Relaxed structures from a DFT study of interstitial Si at the Si core of the Frank partial of vacancy type in SiC (P63mc)

They can include metastable forms and reference structures, such as a clean host or a free molecule. Learned potentials proposed many of the starting structures, and made any amorphous part.

The defect in the perfect supercell (C384Si385, charge +2), relaxed in r2SCAN:
769
Lattice="15.992 -20.1532 0 15.992 20.1532 0 0 0 12.3107" pbc="T T T"
Si 15.994 -15.142 0.012
C 16 -13.251 0
C 10.655 -13.229 0.003
Si 14.216 -12.603 0.005
C 8.883 -10.701 0.001
C 14.218 -10.711 0.001
Si 10.659 -10.078 0.002
Si 15.993 -10.08 0
C 10.662 -8.191 0
C 15.993 -8.195 -0.001
C 21.323 -8.189 -0.001
Si 7.109 -7.558 -0.001
Si 12.439 -7.561 0
Si 17.769 -7.56 -0.001
Si 23.099 -7.559 0
C 17.768 -5.667 0
C 23.095 -5.666 0.002
Si 5.336 -5.041 -0.001
Si 15.992 -5.042 -0.001
Si 21.317 -5.042 0.001
Si 26.641 -5.049 0.005
C 15.991 -3.154 -0.001
C 21.315 -3.154 0.002
C 26.636 -3.159 0.007
Si 3.573 -2.525 0.009
Si 19.538 -2.522 0
Si 24.855 -2.527 0.005
C 30.06 -0.724 0.02
C 3.586 -0.621 0.003
C 19.537 -0.627 0
C 24.847 -0.632 0.005
Si 21.308 -0.003 0.002
Si 26.61 -0.012 0.011
C 21.31 1.886 0.003
C 26.598 1.878 0.013
Si 17.768 2.519 0
Si 23.079 2.518 0.006
Si 28.348 2.511 0.032
C 17.77 4.415 0
C 23.091 4.413 0.004
C 28.41 4.406 0.009
Si 15.996 5.039 -0.001
Si 21.315 5.039 0.002
Si 26.63 5.039 0.008
C 15.995 6.929 -0.001
C 21.32 6.929 0.001
Si 19.544 7.56 0
Si 24.868 7.559 0.003
C 14.217 9.455 0
C 19.545 9.457 0
Si 10.664 10.074 -0.001
Si 15.993 10.077 0
Si 21.322 10.078 0
C 10.659 11.963 0.001
C 15.992 11.97 0.002
C 21.322 11.97 -0.001
Si 12.434 12.589 0.002
Si 17.768 12.597 0.001
C 12.43 14.484 0.005
C 17.765 14.503 0
Si 15.986 15.108 0.004
C 15.972 17.027 0.011
Si 14.146 17.568 0.013
Si 31.758 -0.133 0.156
C 15.095 -15.764 1.541
Si 13.311 -15.121 1.546
Si 18.692 -15.082 1.547
C 13.325 -13.237 1.541
C 18.67 -13.213 1.538
Si 11.544 -12.598 1.542
Si 16.885 -12.599 1.54
C 11.55 -10.706 1.539
C 16.882 -10.709 1.538
C 22.215 -10.7 1.536
Si 7.994 -10.077 1.54
Si 13.327 -10.082 1.54
Si 18.66 -10.077 1.538
C 7.996 -8.188 1.538
C 13.328 -8.195 1.538
C 18.657 -8.192 1.538
C 23.987 -8.19 1.539
Si 9.774 -7.56 1.538
Si 15.104 -7.561 1.538
Si 20.434 -7.559 1.538
Si 25.762 -7.562 1.541
C 9.775 -5.665 1.537
C 15.104 -5.668 1.538
C 20.431 -5.666 1.54
C 25.759 -5.667 1.544
Si 8.001 -5.042 1.537
Si 13.329 -5.043 1.537
Si 18.654 -5.041 1.539
Si 23.98 -5.043 1.542
C 8.002 -3.152 1.534
C 13.329 -3.155 1.536
C 18.654 -3.154 1.539
C 23.977 -3.155 1.544
C 2.662 -3.142 1.538
Si 6.233 -2.522 1.537
Si 11.556 -2.522 1.535
Si 16.878 -2.522 1.538
Si 22.198 -2.523 1.542
C 6.237 -0.626 1.535
C 11.558 -0.627 1.533
C 16.878 -0.627 1.537
C 22.195 -0.628 1.543
Si 2.666 0.004 1.528
Si 8.02 -0.001 1.534
Si 13.335 -0.002 1.535
Si 18.651 -0.002 1.539
Si 23.963 -0.005 1.547
C 8.023 1.887 1.532
C 13.336 1.887 1.535
C 18.653 1.887 1.539
C 23.962 1.884 1.548
Si 4.519 2.525 1.546
Si 9.8 2.52 1.533
Si 15.111 2.519 1.536
Si 20.425 2.519 1.542
C 4.467 4.417 1.529
C 9.789 4.415 1.534
C 15.11 4.415 1.537
C 20.431 4.415 1.541
C 25.752 4.411 1.548
Si 8.018 5.042 1.533
Si 13.336 5.039 1.536
Si 18.656 5.039 1.539
Si 23.974 5.039 1.544
C 8.006 6.928 1.534
C 13.332 6.928 1.537
C 18.657 6.93 1.539
C 23.983 6.927 1.542
Si 6.232 7.562 1.535
Si 11.557 7.558 1.536
Si 16.882 7.559 1.538
Si 22.206 7.559 1.54
C 11.553 9.453 1.537
C 16.881 9.457 1.539
C 22.21 9.455 1.539
Si 8 10.076 1.537
Si 13.329 10.075 1.539
Si 18.657 10.078 1.539
C 13.326 11.966 1.542
C 18.656 11.971 1.539
Si 15.102 12.593 1.541
Si 20.435 12.596 1.539
C 15.099 14.496 1.543
C 20.433 14.495 1.537
Si 18.658 15.112 1.541
Si 15.02 -17.652 1.569
C 29.292 -3.179 1.563
Si 27.511 -2.535 1.552
C 0.866 -0.622 1.563
C 27.489 -0.639 1.558
Si 29.238 -0.012 1.576
C 2.745 1.882 1.562
C 29.237 1.878 1.582
Si 25.727 2.517 1.557
Si 13.31 15.092 1.553
Si 16.875 17.622 1.562
C 15.987 -18.269 3.079
Si 17.773 -17.624 3.057
C 17.776 -15.737 3.061
Si 15.992 -15.121 3.077
C 10.658 -13.229 3.081
C 15.993 -13.237 3.076
C 21.333 -13.224 3.073
Si 14.214 -12.599 3.08
Si 19.559 -12.585 3.078
C 8.883 -10.701 3.078
C 14.216 -10.708 3.078
C 19.55 -10.699 3.077
Si 10.66 -10.079 3.078
Si 15.992 -10.081 3.077
Si 21.328 -10.074 3.075
C 10.662 -8.192 3.077
C 15.992 -8.195 3.077
C 21.323 -8.189 3.077
Si 7.109 -7.558 3.077
Si 12.44 -7.561 3.077
Si 17.768 -7.559 3.077
Si 23.098 -7.559 3.078
C 7.108 -5.662 3.075
C 12.44 -5.668 3.076
C 17.767 -5.667 3.077
C 23.095 -5.665 3.081
Si 5.334 -5.041 3.076
Si 10.666 -5.043 3.075
Si 15.992 -5.042 3.077
Si 21.317 -5.041 3.079
Si 26.642 -5.048 3.085
C 10.667 -3.154 3.074
C 15.992 -3.155 3.076
C 21.315 -3.154 3.08
C 26.637 -3.158 3.09
C 5.333 -3.149 3.073
Si 3.56 -2.52 3.078
Si 8.895 -2.523 3.073
Si 14.217 -2.522 3.075
Si 19.538 -2.522 3.079
Si 24.858 -2.525 3.086
C 3.553 -0.623 3.062
C 8.898 -0.628 3.07
C 14.218 -0.628 3.073
C 19.537 -0.627 3.079
C 24.85 -0.63 3.089
C 30.188 -0.629 3.087
Si 5.348 -0.002 3.069
Si 10.677 -0.002 3.072
Si 15.993 -0.002 3.075
Si 21.309 -0.002 3.081
Si 26.614 -0.004 3.097
Si 31.964 0 3.111
C 5.373 1.885 3.077
C 10.679 1.886 3.071
C 15.995 1.887 3.075
C 21.31 1.887 3.082
C 26.614 1.884 3.1
Si 7.146 2.521 3.074
Si 12.454 2.519 3.073
Si 17.767 2.52 3.077
Si 23.08 2.519 3.086
Si 28.378 2.517 3.109
C 7.126 4.414 3.071
C 12.45 4.414 3.074
C 17.77 4.415 3.078
C 23.092 4.414 3.083
C 28.419 4.409 3.09
Si 5.356 5.045 3.073
Si 10.677 5.04 3.073
Si 15.996 5.039 3.076
Si 21.315 5.04 3.08
Si 26.639 5.039 3.085
C 10.67 6.928 3.074
C 15.995 6.93 3.077
C 21.32 6.929 3.079
Si 8.895 7.56 3.073
Si 14.22 7.559 3.076
Si 19.544 7.56 3.078
Si 24.871 7.558 3.08
C 8.888 9.452 3.075
C 14.217 9.455 3.077
C 19.545 9.457 3.078
Si 10.664 10.074 3.077
Si 15.993 10.077 3.078
Si 21.322 10.077 3.078
C 10.659 11.962 3.079
C 15.991 11.97 3.08
C 21.322 11.968 3.077
Si 12.434 12.588 3.083
Si 17.768 12.595 3.079
C 12.429 14.481 3.09
C 17.766 14.495 3.078
Si 15.988 15.108 3.085
C 15.983 17.003 3.09
Si 14.199 17.623 3.088
Si 15.09 -17.63 4.63
C 15.104 -15.744 4.623
Si 13.319 -15.114 4.622
Si 18.671 -15.11 4.604
C 13.326 -13.232 4.62
C 18.664 -13.228 4.611
Si 11.546 -12.596 4.619
Si 16.884 -12.598 4.615
C 11.55 -10.705 4.617
C 16.882 -10.708 4.616
C 22.216 -10.7 4.613
Si 7.995 -10.077 4.617
Si 13.326 -10.08 4.617
Si 18.659 -10.075 4.615
C 7.996 -8.189 4.616
C 13.328 -8.194 4.616
C 18.656 -8.191 4.615
C 23.987 -8.19 4.617
Si 9.774 -7.56 4.616
Si 15.104 -7.561 4.616
Si 20.433 -7.558 4.615
Si 25.762 -7.561 4.619
C 9.775 -5.666 4.614
C 15.104 -5.668 4.615
C 20.43 -5.666 4.617
C 25.758 -5.666 4.622
Si 8.001 -5.042 4.614
Si 13.329 -5.043 4.615
Si 18.654 -5.041 4.616
Si 23.98 -5.043 4.62
C 8.002 -3.153 4.611
C 13.33 -3.155 4.614
C 18.653 -3.154 4.617
C 23.977 -3.154 4.623
C 29.31 -3.151 4.628
C 2.664 -3.147 4.614
Si 6.23 -2.523 4.61
Si 11.557 -2.523 4.612
Si 16.877 -2.522 4.615
Si 22.198 -2.522 4.62
Si 27.527 -2.524 4.625
C 0.887 -0.622 4.631
C 6.23 -0.628 4.604
C 11.56 -0.628 4.609
C 16.877 -0.627 4.615
C 22.196 -0.627 4.621
C 27.527 -0.627 4.627
Si 2.671 0.001 4.604
Si 8.015 -0.003 4.606
Si 13.336 -0.002 4.612
Si 18.65 -0.002 4.616
Si 23.966 -0.002 4.625
Si 29.298 -0.004 4.63
C 2.673 1.89 4.591
C 8.025 1.885 4.606
C 13.339 1.887 4.61
C 18.651 1.888 4.616
C 23.968 1.887 4.628
C 29.309 1.884 4.633
Si 4.465 2.523 4.599
Si 9.8 2.519 4.609
Si 15.112 2.519 4.613
Si 20.422 2.52 4.618
Si 25.738 2.52 4.632
C 4.454 4.414 4.605
C 9.789 4.414 4.611
C 15.111 4.415 4.614
C 20.43 4.415 4.618
C 25.756 4.413 4.625
Si 8.017 5.041 4.609
Si 13.337 5.039 4.613
Si 18.655 5.04 4.617
Si 23.976 5.04 4.621
C 8.006 6.928 4.611
C 13.333 6.928 4.614
C 18.657 6.93 4.617
C 23.984 6.927 4.619
Si 6.232 7.562 4.611
Si 11.558 7.559 4.613
Si 16.881 7.56 4.616
Si 22.207 7.559 4.618
C 11.553 9.453 4.615
C 16.881 9.457 4.617
C 22.21 9.454 4.617
Si 8.001 10.077 4.614
Si 13.329 10.075 4.617
Si 18.657 10.077 4.617
C 13.327 11.965 4.62
C 18.657 11.969 4.617
Si 15.101 12.594 4.62
Si 20.435 12.595 4.616
C 15.1 14.493 4.623
C 20.434 14.493 4.614
Si 13.319 15.108 4.624
Si 18.659 15.112 4.616
Si 16.88 17.631 4.625
Si 17.787 -17.625 6.125
C 17.779 -15.738 6.147
C 21.332 -13.225 6.147
Si 19.557 -12.589 6.146
C 5.335 -3.151 6.15
Si 3.564 -2.523 6.146
Si 8.896 -2.524 6.148
C 3.564 -0.623 6.14
C 8.901 -0.629 6.142
Si 5.353 -0.002 6.138
Si 10.68 -0.003 6.146
C 5.359 1.886 6.129
C 10.688 1.886 6.143
Si 7.143 2.521 6.138
Si 12.459 2.519 6.148
C 7.125 4.414 6.145
Si 5.353 5.044 6.14
Si 10.68 5.041 6.148
Si 8.897 7.561 6.149
C 16.002 -18.266 6.194
Si 15.999 -15.113 6.154
C 10.659 -13.229 6.159
C 15.994 -13.233 6.159
Si 14.214 -12.597 6.157
C 8.884 -10.702 6.156
C 14.216 -10.707 6.156
C 19.549 -10.701 6.152
Si 10.661 -10.079 6.156
Si 15.993 -10.08 6.155
Si 21.327 -10.074 6.152
C 10.662 -8.192 6.155
C 15.993 -8.195 6.155
C 21.322 -8.189 6.154
Si 7.109 -7.559 6.154
Si 12.44 -7.561 6.155
Si 17.768 -7.559 6.154
Si 23.098 -7.559 6.155
C 7.109 -5.663 6.153
C 12.441 -5.668 6.154
C 17.767 -5.667 6.155
C 23.093 -5.666 6.157
Si 5.335 -5.042 6.152
Si 10.666 -5.043 6.153
Si 15.992 -5.042 6.154
Si 21.316 -5.042 6.156
Si 26.645 -5.044 6.16
C 10.668 -3.155 6.151
C 15.991 -3.155 6.154
C 21.314 -3.154 6.157
C 26.644 -3.152 6.163
Si 14.217 -2.522 6.153
Si 19.537 -2.522 6.156
Si 24.862 -2.522 6.16
C 14.218 -0.628 6.151
C 19.535 -0.627 6.156
C 24.863 -0.626 6.162
C 30.203 -0.623 6.17
Si 15.993 -0.002 6.153
Si 21.306 -0.001 6.157
Si 26.634 -0.002 6.163
Si 31.977 -0.003 6.162
C 15.994 1.887 6.153
C 21.306 1.888 6.157
C 26.645 1.888 6.168
Si 17.767 2.52 6.155
Si 23.074 2.52 6.158
Si 28.42 2.522 6.165
C 12.451 4.415 6.151
C 17.77 4.415 6.155
C 23.089 4.415 6.158
C 28.427 4.411 6.165
Si 15.996 5.039 6.154
Si 21.314 5.041 6.157
Si 26.641 5.039 6.161
C 10.671 6.928 6.151
C 15.995 6.929 6.154
C 21.319 6.93 6.156
Si 14.22 7.559 6.154
Si 19.543 7.56 6.156
Si 24.871 7.558 6.157
C 8.889 9.454 6.152
C 14.218 9.454 6.155
C 19.545 9.457 6.156
Si 10.666 10.076 6.154
Si 15.993 10.078 6.156
Si 21.322 10.077 6.155
C 10.662 11.964 6.156
C 15.991 11.971 6.159
C 21.323 11.967 6.155
Si 12.437 12.593 6.158
Si 17.769 12.596 6.156
C 12.434 14.491 6.162
C 17.767 14.495 6.155
Si 15.991 15.112 6.16
C 15.989 17.008 6.166
Si 14.206 17.629 6.164
C 2.71 1.885 7.643
Si 15.092 -17.611 7.708
C 15.108 -15.745 7.711
Si 13.312 -15.112 7.703
Si 18.685 -15.093 7.669
C 13.328 -13.232 7.699
C 18.667 -13.221 7.687
Si 11.544 -12.596 7.697
Si 16.885 -12.596 7.695
C 11.55 -10.704 7.696
C 16.883 -10.707 7.695
C 22.216 -10.699 7.689
Si 7.995 -10.077 7.694
Si 13.327 -10.08 7.695
Si 18.66 -10.075 7.691
C 7.997 -8.189 7.693
C 13.328 -8.194 7.694
C 18.657 -8.191 7.692
C 23.987 -8.189 7.693
Si 9.775 -7.56 7.693
Si 15.104 -7.561 7.694
Si 20.433 -7.558 7.693
Si 25.762 -7.561 7.694
C 9.776 -5.666 7.692
C 15.104 -5.668 7.693
C 20.43 -5.666 7.695
C 25.758 -5.666 7.696
Si 8.002 -5.043 7.691
Si 13.329 -5.043 7.693
Si 18.654 -5.041 7.694
Si 23.979 -5.043 7.695
C 8.005 -3.154 7.688
C 13.329 -3.155 7.691
C 18.653 -3.154 7.694
C 23.976 -3.154 7.695
C 2.668 -3.147 7.69
C 29.312 -3.148 7.704
Si 6.236 -2.525 7.683
Si 11.557 -2.522 7.69
Si 16.877 -2.522 7.693
Si 22.198 -2.522 7.695
Si 27.526 -2.524 7.701
C 0.901 -0.618 7.705
C 6.246 -0.63 7.67
C 11.558 -0.628 7.687
C 16.877 -0.627 7.693
C 22.195 -0.628 7.695
C 27.529 -0.625 7.704
Si 2.69 -0.003 7.671
Si 8.028 -0.001 7.676
Si 13.335 -0.002 7.69
Si 18.65 -0.002 7.694
Si 23.963 -0.002 7.695
Si 29.297 -0.005 7.7
C 8.043 1.887 7.665
C 13.338 1.887 7.689
C 18.651 1.888 7.695
C 23.959 1.887 7.691
C 29.324 1.886 7.726
Si 4.507 2.528 7.664
Si 9.81 2.521 7.677
Si 15.111 2.519 7.692
Si 20.422 2.52 7.696
Si 25.722 2.521 7.689
C 4.462 4.418 7.681
C 9.793 4.415 7.685
C 15.11 4.415 7.692
C 20.43 4.415 7.696
C 25.751 4.414 7.696
Si 8.023 5.044 7.68
Si 13.337 5.039 7.691
Si 18.655 5.04 7.695
Si 23.973 5.041 7.696
C 8.008 6.93 7.686
C 13.333 6.928 7.692
C 18.657 6.93 7.695
C 23.983 6.928 7.696
Si 6.235 7.565 7.684
Si 11.558 7.559 7.69
Si 16.881 7.56 7.694
Si 22.206 7.56 7.695
C 11.554 9.454 7.692
C 16.881 9.457 7.695
C 22.209 9.455 7.695
Si 8.001 10.077 7.691
Si 13.33 10.076 7.693
Si 18.657 10.078 7.695
C 13.329 11.967 7.695
C 18.657 11.971 7.696
Si 15.104 12.598 7.699
Si 20.436 12.595 7.693
C 15.103 14.505 7.704
C 20.435 14.494 7.692
Si 13.318 15.11 7.7
Si 18.66 15.109 7.69
Si 16.887 17.628 7.695
Si 17.908 -17.564 9.137
C 17.791 -15.721 9.223
Si 15.992 -15.116 9.242
C 10.655 -13.226 9.236
C 15.996 -13.239 9.24
C 21.338 -13.22 9.222
Si 14.213 -12.596 9.236
Si 19.564 -12.582 9.222
C 8.883 -10.7 9.234
C 14.217 -10.708 9.234
C 19.552 -10.697 9.228
Si 10.659 -10.078 9.233
Si 15.994 -10.079 9.234
Si 21.329 -10.073 9.229
C 10.662 -8.191 9.232
C 15.993 -8.195 9.233
C 21.323 -8.189 9.232
Si 7.11 -7.559 9.232
Si 12.44 -7.561 9.233
Si 17.769 -7.559 9.232
Si 23.099 -7.559 9.232
C 7.111 -5.664 9.231
C 12.44 -5.668 9.232
C 17.767 -5.667 9.233
C 23.095 -5.665 9.234
Si 5.338 -5.044 9.229
Si 10.666 -5.042 9.231
Si 15.992 -5.042 9.232
Si 21.317 -5.042 9.233
Si 26.641 -5.048 9.234
C 5.342 -3.153 9.227
C 10.667 -3.154 9.229
C 15.991 -3.154 9.232
C 21.315 -3.154 9.234
C 26.636 -3.158 9.233
Si 3.576 -2.536 9.214
Si 8.896 -2.522 9.226
Si 14.217 -2.522 9.23
Si 19.538 -2.522 9.233
Si 24.856 -2.526 9.234
C 3.601 -0.639 9.188
C 8.899 -0.626 9.222
C 14.217 -0.627 9.229
C 19.536 -0.627 9.233
C 24.849 -0.631 9.233
Si 5.396 0.004 9.204
Si 10.678 -0.001 9.225
Si 15.992 -0.002 9.231
Si 21.308 -0.002 9.234
Si 26.611 -0.006 9.231
C 5.432 1.889 9.177
C 10.682 1.888 9.223
C 15.994 1.887 9.231
C 21.309 1.887 9.234
C 26.591 1.883 9.219
Si 7.184 2.525 9.198
Si 12.456 2.52 9.227
Si 17.767 2.52 9.233
Si 23.078 2.519 9.234
Si 28.336 2.524 9.211
C 7.139 4.418 9.218
C 12.451 4.415 9.229
C 17.77 4.415 9.233
C 23.091 4.414 9.236
C 28.409 4.413 9.236
Si 10.679 5.04 9.226
Si 15.996 5.039 9.232
Si 21.314 5.04 9.235
Si 26.628 5.043 9.236
Si 5.37 5.053 9.21
C 10.67 6.928 9.228
C 15.995 6.93 9.232
C 21.32 6.929 9.234
Si 8.896 7.56 9.227
Si 14.22 7.559 9.231
Si 19.543 7.56 9.233
Si 24.868 7.56 9.235
C 8.888 9.453 9.23
C 14.218 9.455 9.233
C 19.545 9.457 9.234
Si 10.665 10.075 9.231
Si 15.993 10.077 9.233
Si 21.322 10.078 9.234
C 10.66 11.963 9.233
C 15.993 11.971 9.236
C 21.322 11.97 9.234
Si 12.434 12.589 9.232
Si 17.768 12.598 9.234
C 12.429 14.483 9.232
C 17.768 14.504 9.235
Si 15.992 15.118 9.245
Si 14.193 17.622 9.245
Si 15.96 20.107 9.199
C 30.189 -0.623 9.256
C 15.995 17.044 9.256
C 16.06 -18.275 9.395
C 2.888 1.876 10.618
Si 2.836 -0.044 10.738
C 29.142 1.865 10.742
Si 4.603 2.539 10.71
C 4.485 4.42 10.748
Si 14.808 -17.577 10.815
C 15.071 -15.744 10.783
Si 13.284 -15.095 10.781
Si 18.71 -15.078 10.752
C 13.319 -13.224 10.775
C 18.676 -13.213 10.76
Si 11.538 -12.591 10.775
Si 16.888 -12.599 10.775
C 11.548 -10.702 10.773
C 16.884 -10.709 10.773
C 22.216 -10.699 10.768
Si 7.994 -10.077 10.773
Si 13.327 -10.081 10.774
Si 18.661 -10.076 10.77
C 7.997 -8.188 10.772
C 13.328 -8.195 10.772
C 18.657 -8.192 10.771
C 23.987 -8.19 10.771
Si 9.775 -7.56 10.771
Si 15.104 -7.561 10.771
Si 20.434 -7.558 10.771
Si 25.762 -7.562 10.772
C 9.776 -5.665 10.77
C 15.104 -5.668 10.771
C 20.431 -5.666 10.772
C 25.759 -5.667 10.774
Si 8.002 -5.042 10.769
Si 13.329 -5.042 10.77
Si 18.654 -5.041 10.772
Si 23.979 -5.044 10.774
C 8.003 -3.151 10.767
C 13.329 -3.154 10.769
C 18.653 -3.154 10.772
C 23.976 -3.155 10.774
C 29.291 -3.174 10.767
C 2.665 -3.117 10.773
Si 6.234 -2.523 10.766
Si 11.556 -2.522 10.768
Si 16.878 -2.522 10.771
Si 22.198 -2.523 10.773
Si 27.507 -2.537 10.774
C 6.239 -0.624 10.759
C 11.557 -0.627 10.766
C 16.878 -0.627 10.77
C 22.194 -0.628 10.773
C 27.49 -0.642 10.771
C 0.895 -0.467 10.833
Si 8.025 0.001 10.761
Si 13.334 -0.002 10.768
Si 18.651 -0.002 10.772
Si 23.962 -0.005 10.774
Si 29.239 -0.022 10.78
C 8.031 1.89 10.757
C 13.336 1.887 10.768
C 18.653 1.887 10.772
C 23.962 1.884 10.775
Si 9.805 2.521 10.763
Si 15.111 2.519 10.77
Si 20.425 2.519 10.774
Si 25.725 2.518 10.775
C 9.792 4.415 10.765
C 15.11 4.415 10.77
C 20.431 4.415 10.774
C 25.751 4.412 10.776
Si 8.022 5.043 10.762
Si 13.336 5.039 10.769
Si 18.655 5.039 10.772
Si 23.973 5.039 10.775
C 8.007 6.929 10.766
C 13.332 6.929 10.77
C 18.657 6.93 10.772
C 23.983 6.927 10.774
Si 6.234 7.564 10.765
Si 11.557 7.559 10.768
Si 16.881 7.559 10.771
Si 22.206 7.56 10.773
C 11.553 9.454 10.77
C 16.881 9.457 10.772
C 22.209 9.455 10.772
Si 8.001 10.077 10.769
Si 13.329 10.075 10.771
Si 18.657 10.078 10.772
C 13.326 11.967 10.773
C 18.656 11.973 10.773
Si 15.102 12.594 10.774
Si 20.434 12.598 10.772
C 15.098 14.498 10.776
C 20.432 14.502 10.77
Si 13.309 15.093 10.77
Si 18.656 15.116 10.773
Si 16.884 17.622 10.803
Si 16.855 -18.685 11.143
C 15.494 -18.445 12.298
C 17.818 -15.697 12.291
C 21.335 -13.224 12.304
Si 19.563 -12.585 12.307
C 19.551 -10.699 12.308
Si 21.329 -10.074 12.308
C 7.109 -5.662 12.308
C 12.44 -5.667 12.309
Si 10.666 -5.042 12.309
C 10.666 -3.153 12.307
C 5.338 -3.148 12.307
Si 8.895 -2.522 12.306
Si 14.217 -2.522 12.308
C 8.897 -0.626 12.303
C 14.218 -0.627 12.307
Si 5.381 0.003 12.307
Si 10.677 -0.002 12.305
Si 15.993 -0.002 12.309
C 5.383 1.889 12.295
C 10.68 1.887 12.304
C 15.995 1.887 12.309
Si 7.16 2.523 12.301
Si 12.454 2.519 12.307
Si 2.257 2.665 12.282
C 7.133 4.415 12.301
C 12.45 4.415 12.307
Si 5.364 5.047 12.302
Si 10.677 5.04 12.306
C 10.669 6.928 12.307
Si 8.895 7.56 12.306
Si 14.22 7.559 12.309
C 8.888 9.452 12.308
